Relaxed structures: amorphous Hf62Si19Y13La6 oxide

A learned potential made each cell by melting and quenching, and DFT then relaxed it at 0 K.

A cell of the glass, with its volume free (Hf21La2O65Si7Y4), relaxed in r2SCAN+rVV10:
99
Lattice="10.863 0 0 0 10.863 0 0 0 10.863" pbc="T T T"
O 4.751 0.942 0.06
Si 0.382 4.521 0.058
O 7.441 4.991 0.2
Hf 6.792 1.041 0.438
Y 10.658 1.184 0.548
Si 3.542 1.912 0.506
Hf 9.736 7.012 0.466
Hf 3.924 7.529 0.521
O 3.914 3.492 0.58
O 2.277 8.829 0.597
O 5.466 6.26 0.948
O 10.814 3.315 1.027
O 0.863 5.844 0.962
Hf 5.669 4.243 1.053
O 8.633 0.486 1.523
O 9.649 8.634 1.616
La 7.113 8.728 1.587
O 4.577 8.962 1.709
O 0.887 10.605 1.736
O 3.202 1.395 2.042
O 9.171 5.995 2.047
O 3.117 6.439 2.231
Hf 2.937 10.204 2.211
O 6.331 1.149 2.462
Si 1.564 6.067 2.468
O 5.5 3.957 2.979
Hf 10.725 9.435 3.078
O 1.36 4.68 3.302
O 0.735 7.214 3.258
Hf 8.12 0.895 3.4
Y 9.81 4.613 3.435
O 8.612 2.798 3.648
O 6.689 7.521 3.713
O 1.86 9.352 3.677
O 8.185 9.635 3.749
O 10.279 0.455 3.792
O 4.099 10.655 3.836
Y 4.387 2.032 3.883
La 4.928 5.997 4.088
O 2.193 2.097 4.616
Si 7.355 8.61 4.724
O 10.717 3.067 5.068
Hf 1.594 7.9 5.225
O 10.646 8.888 5.2
Hf 0.562 1.164 5.262
O 7.268 1.368 5.341
Hf 1.79 4.046 5.283
O 3.829 4.062 5.283
O 8.565 4.865 5.412
O 3.669 7.816 5.418
O 6.24 9.416 5.528
O 0.992 5.921 5.616
Hf 4.293 9.869 5.663
Hf 8.675 2.887 5.84
O 8.316 7.844 5.799
O 4.777 1.019 6.03
O 2.221 9.842 6.221
O 9.684 1.126 6.321
O 5.765 5.84 6.283
Si 6.21 1.462 6.625
O 6.27 3.083 6.824
Hf 7.748 6.085 6.802
Hf 9.909 8.452 7.079
O 1.674 1.1 7.22
O 1.026 3.817 7.198
Hf 4.607 4.251 7.334
O 2.948 5.588 7.301
O 1.116 7.802 7.27
O 9.765 6.483 7.569
Si 1.564 10.379 7.622
O 4.712 9.485 7.663
O 10.827 10.175 7.704
Hf 0.976 5.798 7.784
Y 4.239 7.308 7.845
O 6.823 0.638 7.885
O 8.783 2.85 7.878
O 6.784 7.528 8.045
O 8.519 9.623 8.097
O 3.648 2.823 8.231
Hf 9.236 0.773 8.263
O 7.57 5.064 8.507
Hf 6.506 9.495 8.62
Hf 1.762 2.547 8.704
O 4.984 5.437 8.964
O 2.103 9.823 9.042
O 0.019 1.471 9.224
O 1.381 4.414 9.649
O 2.683 7.268 9.588
Hf 8.287 3.645 9.747
Hf 6.584 6.374 9.828
O 0.156 8.004 9.94
O 5.263 8.056 9.929
Si 1.676 8.523 9.958
O 8.566 1.567 10.121
O 9.878 5.052 10.183
O 6.851 10.109 10.491
O 2.152 1.725 10.551
O 6.529 2.889 10.609
O 8.017 7.612 10.599

A cell of the glass, with its volume free (Hf21La2O63Si6Y4), relaxed in r2SCAN+rVV10:
96
Lattice="10.6966 0 0 0 10.6966 0 0 0 10.6966" pbc="T T T"
Si 6.424 7.343 0.211
Hf 4.197 1.028 0.611
O 6.602 5.771 0.589
O 10.167 9.996 0.57
O 4.175 3.391 0.694
Si 6.893 1.792 0.829
O 7.557 3.268 0.937
O 2.98 6.381 0.851
Hf 3.773 8.351 0.899
O 8.005 0.664 0.977
O 2.128 1.35 0.98
O 9.472 5.112 1.041
La 10.349 7.483 1.253
O 1.795 8.857 1.339
O 10.282 2.117 1.408
O 5.973 8.267 1.434
O 1.652 4.095 1.48
O 4.398 10.213 1.889
O 5.734 1.739 1.962
Si 2.255 5.544 2.044
Hf 7.862 5.136 2.226
Hf 9.41 0.207 2.357
Hf 1.199 2.387 2.678
Hf 4.683 3.504 2.693
O 1.13 6.442 2.797
O 7.825 9.639 2.895
O 8.61 6.817 2.984
O 3.948 8.012 2.982
O 3.432 5.128 3.134
Hf 5.826 9.5 3.09
O 3.185 2.258 3.153
O 5.976 5.065 3.162
O 10.254 9.168 3.222
O 0.166 0.962 3.704
O 8.604 4.177 3.822
Y 1.822 8.662 3.849
O 8.36 1.36 3.94
Hf 4.735 6.494 4.147
O 2.704 10.569 4.197
O 5.508 2.585 4.308
O 0.886 3.612 4.343
O 6.247 7.959 4.309
Hf 8.694 8.345 4.335
Hf 3.922 1.182 4.902
Hf 7.411 2.843 4.861
O 5.518 10.471 4.898
O 3.032 7.046 5.196
Y 10.063 5.225 5.27
O 10.42 7.597 5.272
Hf 9.783 0.895 5.457
O 8.285 9.913 5.592
O 3.195 2.996 5.725
Si 1.629 3.211 5.783
O 5.4 5.768 5.902
O 0.971 1.763 6.24
O 9.155 2.63 6.208
O 7.614 7.396 6.228
O 7.798 4.753 6.292
Hf 6.38 9.233 6.31
O 2.052 9.076 6.354
O 6.741 2.072 6.617
Si 6.789 6.028 6.639
Si 3.117 7.836 6.622
O 1.034 4.407 6.711
O 10.599 10.269 6.727
O 3.605 0.631 6.868
O 4.625 8.314 6.896
Hf 0.22 8.252 7.233
O 10.138 6.217 7.355
Hf 1.716 0.285 7.492
O 2.142 7.029 7.696
Hf 7.902 3.256 7.892
O 6.548 10.228 7.977
Y 5.272 1.413 8.126
O 9.198 8.536 8.216
O 6.737 6.167 8.267
Hf 1.104 5.436 8.519
O 6.083 3.471 8.699
Hf 8.737 6.648 8.835
O 1.139 9.401 8.813
O 8.743 4.627 9.133
O 1.22 1.254 9.22
O 2.881 4.619 9.152
O 8.715 2.006 9.257
O 3.641 1.839 9.451
La 8.373 10.328 9.464
O 0.487 3.812 9.623
Y 4.989 5.008 9.747
O 10.679 6.673 9.736
O 5.02 7.378 10.067
Hf 2.232 2.994 10.224
O 6.057 1.147 10.263
O 3.443 9.997 10.325
O 7.89 7.841 10.367
Hf 1.377 10.326 10.569
Hf 9.5 3.399 10.666

A cell of the glass, with its volume free (Hf21La3O66Si6Y5), relaxed in r2SCAN+rVV10:
101
Lattice="10.8112 0 0 0 10.8112 0 0 0 10.8112" pbc="T T T"
O 1.946 6.364 0.218
O 10.048 8.725 0.421
O 6.482 5.285 0.535
Si 8.605 8.072 0.662
O 3.573 4.308 0.807
Y 0.135 0.172 0.924
O 4.659 7.479 0.941
O 7.16 2.22 1.204
Hf 5.449 3.678 1.208
Hf 5.806 0.533 1.337
O 8.431 6.59 1.3
O 4.372 10.041 1.271
Y 2.194 2.679 1.649
O 7.6 8.947 1.613
O 1.671 8.645 1.745
Hf 6.362 6.893 1.87
O 4.475 1.926 2.014
Y 2.879 6.199 2.234
O 1.868 0.526 2.482
O 10.636 1.875 2.507
O 5.068 5.586 2.747
Hf 3.113 9.754 2.733
O 6.776 0.368 3.04
O 10.312 9.893 2.961
La 8.485 2.714 3.218
O 6.216 3.598 3.2
O 1.715 4.252 3.195
O 0.792 6.541 3.27
O 9.77 4.556 3.469
O 3.602 7.91 3.51
Hf 8.208 9.732 3.6
O 6.688 7.535 3.758
Si 0.426 5.022 3.856
Hf 0.486 0.744 4.052
Hf 0.387 8.299 4.075
Y 5.137 1.828 4.264
Si 5.339 4.89 4.283
O 4.398 10.239 4.294
O 9.232 8.035 4.376
O 9.062 0.48 4.561
O 4.181 3.752 4.566
O 1.628 9.854 4.608
O 2.683 1.508 4.808
Hf 5.063 8.216 4.965
O 6.808 5.081 5.134
O 4.535 6.134 5.168
O 7.042 9.604 5.252
O 7.357 2.288 5.379
O 0.653 5.039 5.489
Hf 7.915 6.934 5.598
O 0.271 1.936 5.751
Hf 3.259 0.01 6.023
O 0.812 7.636 5.996
La 2.389 3.554 6.144
Hf 7.393 0.455 6.341
O 5.269 0.845 6.346
O 8.943 5.277 6.292
O 6.265 7.435 6.532
O 3.836 8.781 6.481
Hf 7.534 3.804 6.747
O 5.46 3.665 6.866
O 9.146 7.623 7.083
O 9.361 0.393 7.179
Si 10.32 1.705 7.155
Hf 10.602 6.061 7.186
Y 5.019 5.805 7.419
Hf 2.172 8.072 7.423
O 1.812 10.118 7.371
O 3.079 1.559 7.455
O 9.407 3.004 7.563
O 2.782 6.189 7.633
O 7.018 10.072 7.988
O 7.084 2.003 8.065
Hf 4.952 2.229 8.2
O 1.015 4.526 8.151
O 7.026 5.152 8.316
O 0.57 1.746 8.412
O 3.654 3.719 8.599
La 9.471 9.284 8.59
O 0.555 7.584 8.68
O 4.519 0.151 8.97
Hf 2.212 0.493 9.045
O 9.783 5.499 9.058
Si 5.894 10.077 9.149
Hf 10.522 3.548 9.396
O 5.552 8.548 9.506
Hf 2.561 4.966 9.611
O 4.377 6.195 9.562
O 2.991 8.468 9.64
O 0.83 10.007 9.818
Hf 7.986 5.632 9.938
O 8.068 7.762 9.953
Hf 7.709 1.951 10.067
O 5.571 2.57 10.184
Si 4.358 7.686 10.159
O 9.434 1.043 10.34
O 8.661 3.712 10.331
O 6.723 0.009 10.38
Hf 1.184 8.128 10.642
O 1.128 3.806 10.7
O 1.972 1.285 10.796

A cell of the glass, with its volume free (Hf22LaO67Si7Y5), relaxed in r2SCAN+rVV10:
102
Lattice="11.0203 0 0 0 11.0203 0 0 0 11.0203" pbc="T T T"
Y 3.278 4.878 0.056
Si 9.775 1.129 0.22
Hf 9.202 4.666 0.209
O 5.075 6.797 0.253
O 2.823 0.23 0.435
O 0.349 1.367 0.401
O 9.597 6.678 0.407
O 5.137 1.351 0.724
O 0.157 4.69 0.799
O 4.919 9.609 0.785
Hf 1.048 10.454 0.824
O 9.085 2.438 0.922
Hf 0.625 6.707 1.033
Hf 8.972 8.541 0.972
O 0.055 8.655 1.042
O 9.505 10.755 1.016
Si 4.262 0.009 1.104
O 2.644 6.649 1.263
Hf 6.477 5.595 1.393
O 2.717 3.415 1.515
O 7.367 7.432 1.657
O 5.59 3.825 1.837
Hf 4.086 8.057 1.778
O 8.183 4.659 1.997
La 0.569 2.887 2.259
O 2.517 9.341 2.26
O 4.079 0.334 2.745
Hf 4.126 2.646 2.682
O 0.593 0.172 2.786
Y 7.482 2.613 2.773
O 5.186 6.505 2.874
O 0.556 6.553 3.041
O 8.918 8.805 3.085
O 7.394 0.339 3.189
O 5.331 9.002 3.232
Y 9.469 10.919 3.472
Hf 7.027 7.992 3.566
O 2.357 1.9 3.808
O 9.576 2.235 3.83
Hf 2.271 10.706 3.816
O 5.588 1.857 3.881
O 4.336 3.99 4.246
Hf 5.736 10.812 4.25
O 1.14 4.352 4.305
Si 1.227 5.999 4.39
O 2.818 6.557 4.663
O 1.425 9.095 4.832
Hf 4.788 5.87 4.885
O 6.751 6.583 4.948
O 7.337 3.309 4.993
O 6.939 9.33 5.167
O 3.794 10.112 5.154
Hf 1.718 2.81 5.569
O 10.006 10.499 5.572
Hf 5.541 2.82 5.73
Hf 9.201 2.985 5.682
O 0.464 6.656 5.67
Hf 10.661 8.587 5.725
O 9.362 4.88 5.964
Hf 2.957 8.322 6.032
O 5.499 0.704 6.116
O 8.932 7.559 6.122
O 1.771 0.625 6.155
O 4.812 7.605 6.189
O 3.545 2.427 6.32
O 11.003 2.377 6.434
O 4.971 4.729 6.606
Hf 6.826 7.976 6.702
O 2.029 4.361 6.875
Si 9.079 6.122 6.936
Hf 3.641 0.391 6.951
Y 10.833 0.31 7.434
O 8.622 2.019 7.396
O 2.228 7.182 7.55
O 0.285 9.113 7.464
O 7.559 6.16 7.568
O 3.045 9.614 7.651
O 5.696 2.766 7.801
O 7.691 9.407 7.824
Hf 3.635 3.656 8.053
O 10.183 6.128 8.093
Hf 1.091 5.685 8.179
O 3.599 1.53 8.663
Y 6.436 4.684 8.753
O 5.905 8.157 8.941
Si 8.662 2.363 8.981
O 4.504 5.946 8.958
Hf 1.748 8.652 9.018
Si 6.913 9.5 9.239
O 2.135 4.354 9.335
O 5.996 10.827 9.312
O 9.394 3.756 9.365
O 9.484 1.061 9.604
Hf 5.393 1.666 9.704
O 7.243 2.49 9.734
Si 4.714 7.342 9.737
O 0.815 10.181 9.835
O 4.685 3.624 9.933
O 1.097 6.892 9.905
O 3.448 8.284 10.027
O 7.86 9.196 10.488
O 7.314 5.28 10.617

A cell of the glass, with its volume free (Hf21La2O65Si7Y4), relaxed in r2SCAN+rVV10:
99
Lattice="10.8583 0 0 0 10.8583 0 0 0 10.8583" pbc="T T T"
O 8.133 5.748 0.328
Hf 10.218 10.54 0.519
Si 8.526 4.165 0.565
O 1.452 2.368 0.709
O 2.546 8.078 0.924
O 8.737 8.983 0.909
Hf 2.539 0.541 1.014
O 4.287 10.35 1.025
O 3.69 3.848 1.067
O 10.698 7.041 1.11
O 9.972 4.078 1.255
O 5.188 6.445 1.412
O 9.29 1.139 1.481
Hf 4.384 8.34 1.451
O 7.627 3.581 1.838
O 1.565 5.301 1.884
O 0.853 10.391 1.897
Hf 5.534 4.299 2.064
Hf 7.41 1.285 2.152
Hf 2.046 3.425 2.304
Si 0.386 6.239 2.412
Si 8.284 8.922 2.513
O 5.661 2.289 2.696
O 2.974 1.618 2.788
O 7.39 10.263 2.788
O 7.582 7.552 2.885
Hf 9.466 3.551 3.197
O 5.181 8.663 3.326
O 9.652 9.198 3.391
O 2.828 9.582 3.414
O 10.203 5.542 3.501
O 0.961 7.369 3.454
O 0.436 2.892 3.575
O 6.321 5.21 3.64
O 3.83 4.038 3.686
Hf 0.859 9.41 3.759
O 8.381 1.855 3.855
Si 4.166 9.541 4.244
Hf 6.167 7.032 4.306
Hf 4.457 2.114 4.388
O 4.095 6.636 4.445
O 4.836 0.134 4.556
O 1.812 5.136 4.698
Si 3.412 5.221 4.802
O 0.434 0.048 5.009
O 8.724 4.028 5.07
Y 8.954 10.526 5.098
Hf 0.466 6.504 5.358
O 7.088 8.804 5.417
Y 0.77 2.113 5.664
O 5.862 2.871 5.676
O 0.864 8.451 5.68
O 7.154 0.544 5.826
O 4.184 8.985 5.781
O 3.052 2.101 5.923
O 9.644 1.519 6.335
Hf 7.86 2.337 6.255
O 3.855 4.962 6.346
O 6.372 6.544 6.335
O 9.28 6.493 6.262
Si 9.164 4.863 6.393
Hf 5.777 10.196 6.436
O 10.752 4.469 6.584
O 9.22 9.281 7.008
O 1.536 6.367 7.078
Y 5.812 4.537 7.182
Hf 7.769 7.911 7.166
O 8.041 4.261 7.385
La 3.641 7.264 7.363
La 0.485 9.83 7.703
O 4.63 0.305 7.767
O 1.347 1.27 7.847
Hf 3.39 1.831 8
O 6.305 9.117 8.012
O 7.435 1.688 8.197
Hf 0.897 4.976 8.451
O 4.727 3.223 8.574
O 2.285 8.602 8.767
O 5.024 5.94 8.932
O 2.236 3.432 9
O 10.509 3.6 9.1
O 7.794 7.238 9.156
O 10.714 6.392 9.399
O 9.596 0.975 9.713
Si 8.077 1.696 9.667
Hf 0.693 2.07 9.665
O 2.458 5.89 9.661
O 10.582 8.876 9.946
Y 5.321 10.566 9.874
O 3.45 1.107 10
Hf 3.907 4.391 10.006
O 8.2 3.229 10.179
Hf 1.474 7.589 10.254
O 1.063 0.133 10.366
Hf 6.242 6.479 10.446
Hf 9.325 7.35 10.494
O 5.505 8.398 10.622
O 7.054 0.911 10.745
O 5.834 4.497 10.855

A cell of the glass, with its volume free (Hf21La2O63Si6Y4), relaxed in r2SCAN+rVV10:
96
Lattice="10.677 0 0 0 10.677 0 0 0 10.677" pbc="T T T"
O 3.335 9.36 0.06
Y 2.579 0.952 0.178
Hf 6.088 0.812 0.297
Y 4.209 4.569 0.259
Hf 6.453 7.035 0.25
O 0.738 2.341 0.391
Y 9.54 1.272 0.625
O 0.083 5.06 0.711
O 0.054 8.122 0.79
O 6.05 9.145 0.906
O 3.014 2.899 1.246
O 4.444 0.582 1.295
O 5.947 5.439 1.411
Hf 9.486 6.471 1.424
Hf 8.035 9.585 1.816
O 7.37 0.739 1.859
O 7.679 7.498 1.861
Hf 0.732 3.62 1.962
Hf 4.145 9.282 1.975
O 9.547 2.824 2.128
O 9.929 10.367 2.126
O 2.262 10.434 2.362
O 2.977 4.913 2.563
O 2.465 7.876 2.556
Hf 0.79 9.113 2.628
O 8.468 5.197 2.652
Si 3.31 3.29 2.776
O 5.092 7.536 2.972
O 4.764 3.019 3.3
Hf 6.591 5.833 3.256
O 9.943 7.55 3.286
O 2.015 2.671 3.552
O 0.095 4.483 3.669
O 4.774 10.039 3.74
Hf 8.902 3.57 3.918
Hf 3.144 6.52 3.917
O 8.398 9.45 4.089
O 6.988 4.127 4.431
O 7.398 7.231 4.494
O 0.591 9.81 4.488
O 10.257 2.127 4.553
O 4.918 5.644 4.626
Si 8.904 7.917 4.566
Hf 5.507 8.453 4.763
La 2.796 0.158 4.917
Hf 9.631 0.313 4.949
O 7.753 1.293 4.904
Hf 5.124 3.642 5.189
O 1.763 5.871 5.156
O 3.511 8.133 5.191
Hf 1.058 3.586 5.325
O 5.115 1.672 5.658
O 3.162 3.625 5.726
Si 6.547 1.001 5.939
O 9.525 4.223 5.859
O 9.508 7.751 6.046
O 1.447 1.615 6.14
O 6.071 10.096 6.077
O 5.755 7.603 6.549
O 9.744 0.207 6.896
La 1.638 7.408 6.938
O 1.905 9.757 7.021
Si 9.003 4.855 7.239
O 7.656 5.796 7.183
O 5.449 3.891 7.278
O 7.112 1.564 7.408
O 1.138 3.91 7.367
O 3.566 5.7 7.646
Hf 5.507 6.006 7.714
Hf 0.998 0.629 7.82
Hf 3.048 3.653 7.833
O 7.88 9.27 7.797
Hf 5.816 9.177 7.92
O 10.089 5.848 7.974
Hf 8.637 7.441 8.208
O 8.675 3.772 8.422
O 4.009 8.344 8.382
Hf 8.426 0.384 8.586
O 2.525 1.734 8.681
O 10.29 8.427 8.74
Hf 6.701 3.216 8.854
O 6.517 7.52 8.93
O 10.109 1.492 9.006
O 5.998 10.663 9.164
Y 0.253 3.867 9.387
O 6.046 5.082 9.506
O 2.474 4.324 9.629
O 1.827 7.618 9.583
Si 3.395 8.038 9.838
O 7.725 1.884 10.021
Si 0.58 8.656 9.996
O 0.96 10.23 9.986
O 5.24 2.613 10.146
O 8.481 6.679 10.296
O 8.484 10.064 10.493
O 4.293 6.926 10.618
